Relaxed surfaces of Mn2Co3Si (Cmmm)

Miller indices refer to the conventional cell with roughly a = 4.0 Å, b = 12.1 Å, c = 5.7 Å. A slab's termination, or an adsorbate's site, needn't be the most stable one. Unless it was free, the lattice is the bulk crystal's, which may come from another functional.

A (010) slab (12 Co, 8 Mn and 4 Si atoms, net moment 39.9 μB), relaxed in r2SCAN:
24
Lattice="3.9723 0 0 0 5.6273 0 0 0 24.3386" pbc="T T F"
Mn 1.986 0 7.145
Co 0 1.512 7.133
Co 0 4.115 7.133
Si 1.986 2.814 7.327
Mn 0 0 9.138
Co 1.986 1.417 9.182
Mn 0 2.814 9.176
Co 1.986 4.21 9.182
Si 1.986 2.814 11.113
Mn 1.986 0 11.179
Co 0 1.471 11.207
Co 0 4.157 11.207
Co 1.986 1.471 13.131
Co 1.986 4.157 13.131
Mn 0 0 13.16
Si 0 2.814 13.226
Mn 1.986 0 15.201
Co 0 1.417 15.157
Mn 1.986 2.814 15.163
Co 0 4.21 15.157
Si 0 2.814 17.011
Mn 0 0 17.194
Co 1.986 1.512 17.205
Co 1.986 4.115 17.205

A (010) slab with O added as an adsorbate (24 Co, 16 Mn, 1 O and 8 Si atoms, net moment 79.5 μB), relaxed in r2SCAN with the first 24 atoms held:
49
Lattice="3.9723 5.6273 0 -3.9723 5.6273 0 0 0 24.3386" pbc="T T F"
Co 0 1.512 5.883
Co 0 4.115 5.883
Mn -1.986 5.627 5.895
Mn 1.986 5.627 5.895
Co 0 7.139 5.883
Co 0 9.743 5.883
Si -1.986 2.814 6.077
Si 1.986 2.814 6.077
Mn 0 0 7.888
Mn 0 2.814 7.926
Co -1.986 4.21 7.932
Co 1.986 4.21 7.932
Mn 0 5.627 7.888
Co -1.986 7.045 7.932
Co 1.986 7.045 7.932
Mn 0 8.441 7.926
Si -1.986 2.814 9.863
Si 1.986 2.814 9.863
Mn -1.986 5.627 9.929
Mn 1.986 5.627 9.929
Co 0 1.471 9.957
Co 0 4.157 9.957
Co 0 7.098 9.957
Co 0 9.784 9.957
Co -1.986 4.148 11.882
Co 1.986 4.163 11.884
Mn 0.004 5.627 11.914
Mn 3.968 5.627 11.914
Co -1.986 7.107 11.882
Co 1.986 7.092 11.884
Si 0 2.814 11.982
Si 0 8.441 11.982
Co 0.009 1.412 13.918
Mn 1.985 2.841 13.913
Co -0.011 4.216 13.918
Mn -1.987 5.627 13.891
Co -0.011 7.039 13.918
Mn 1.985 8.414 13.913
Co 0.009 9.843 13.918
Mn 1.985 5.627 13.975
Si -0.002 2.814 15.753
Si -0.002 8.441 15.753
Co 1.985 4.176 15.948
Co 1.985 7.078 15.948
Co -1.988 3.991 15.964
Mn -3.889 5.627 16.039
Mn -0.086 5.627 16.039
Co -1.988 7.263 15.964
O -1.989 5.627 16.884

A (010) slab (24 Co, 16 Mn and 8 Si atoms, net moment 80.1 μB), relaxed in r2SCAN with the first 24 atoms held:
48
Lattice="3.9723 5.6273 0 -3.9723 5.6273 0 0 0 24.3386" pbc="T T F"
Co 0 1.512 5.883
Co 0 4.115 5.883
Mn -1.986 5.627 5.895
Mn 1.986 5.627 5.895
Co 0 7.139 5.883
Co 0 9.743 5.883
Si -1.986 2.814 6.077
Si 1.986 2.814 6.077
Mn 0 0 7.888
Mn 0 2.814 7.926
Co -1.986 4.21 7.932
Co 1.986 4.21 7.932
Mn 0 5.627 7.888
Co -1.986 7.045 7.932
Co 1.986 7.045 7.932
Mn 0 8.441 7.926
Si -1.986 2.814 9.863
Si 1.986 2.814 9.863
Mn -1.986 5.627 9.929
Mn 1.986 5.627 9.929
Co 0 1.471 9.957
Co 0 4.157 9.957
Co 0 7.098 9.957
Co 0 9.784 9.957
Co -1.986 4.156 11.882
Co 1.986 4.157 11.883
Mn -3.971 5.627 11.91
Mn -0.001 5.627 11.91
Co -1.986 7.098 11.882
Co 1.986 7.098 11.883
Si 0 2.814 11.977
Si 0 8.441 11.977
Co 0 1.418 13.909
Mn -1.986 2.814 13.912
Mn 1.986 2.813 13.912
Co 0 4.21 13.909
Mn -1.986 5.627 13.95
Co 0 7.045 13.909
Co 0 9.837 13.909
Mn 1.986 5.627 13.951
Si 0 2.814 15.761
Si 0 8.441 15.761
Mn 0.002 5.627 15.942
Mn 3.97 5.627 15.942
Co -1.986 4.115 15.956
Co 1.986 4.113 15.957
Co -1.986 7.14 15.956
Co 1.986 7.142 15.957
